Relaxed structures: R-3c Cr2O3(01-12) on P63mc GaN(11-20)

1 cell of Cr2O3(01-12) on 1 of GaN(11-20), with [2-1-10] along [0001]; the film is strained by +4.9% and +2.8% in the plane and −4.7% along its normal. The learned potential PET-MAD placed the film on the substrate, for up to three pairs of terminations. DFT then relaxed up to 6 Å on each side of the interface, with the rest of the substrate held and the rest of the film rigid, and the same atoms of each slab alone.

The strained slab of R-3c Cr2O3(01-12) alone (20 Cr and 30 O atoms), relaxed in r2SCAN+rVV10:
50
Lattice="5.1828 0 0 0 5.512 0 0 0 30.24" pbc="T T F"
O 3.861 2.077 7.061
O 4.738 4.833 7.06
Cr 0.279 1.117 7.497
Cr 3.137 3.873 7.497
O 1.444 2.72 8.008
O 1.973 5.476 8.008
Cr 2.973 1.561 8.723
Cr 0.444 4.317 8.723
O 4.766 0.66 9.202
O 3.834 3.416 9.202
O 2.178 1.585 10.557
O 1.239 4.341 10.557
Cr 0.419 0.698 10.962
Cr 2.998 3.454 10.961
O 4.559 2.272 11.631
O 4.04 5.028 11.631
Cr 2.985 1.037 12.323
Cr 0.431 3.792 12.323
O 1.191 0.419 12.729
O 2.226 3.173 12.729
O 3.782 1.228 14.068
O 4.819 3.985 14.067
Cr 0.393 0.609 14.473
Cr 3.025 3.365 14.472
O 1.468 1.993 15.124
O 1.949 4.747 15.125
Cr 3.023 0.62 15.776
Cr 0.394 3.377 15.776
O 4.817 0.002 16.182
O 3.782 2.76 16.182
O 2.227 0.813 17.52
O 1.191 3.568 17.521
Cr 0.433 0.193 17.925
Cr 2.984 2.95 17.926
O 4.54 1.575 18.578
O 4.059 4.333 18.577
Cr 3.037 0.343 19.27
Cr 0.379 3.098 19.269
O 2.182 2.387 19.677
O 1.237 5.143 19.678
O 3.864 0.497 20.957
O 4.737 3.257 20.957
Cr 2.9 2.547 21.443
Cr 0.518 5.305 21.442
O 1.362 1.389 22.202
O 2.058 4.144 22.201
Cr 3.274 0.022 22.698
Cr 0.142 2.777 22.698
O 3.736 1.856 23.135
O 4.863 4.614 23.131
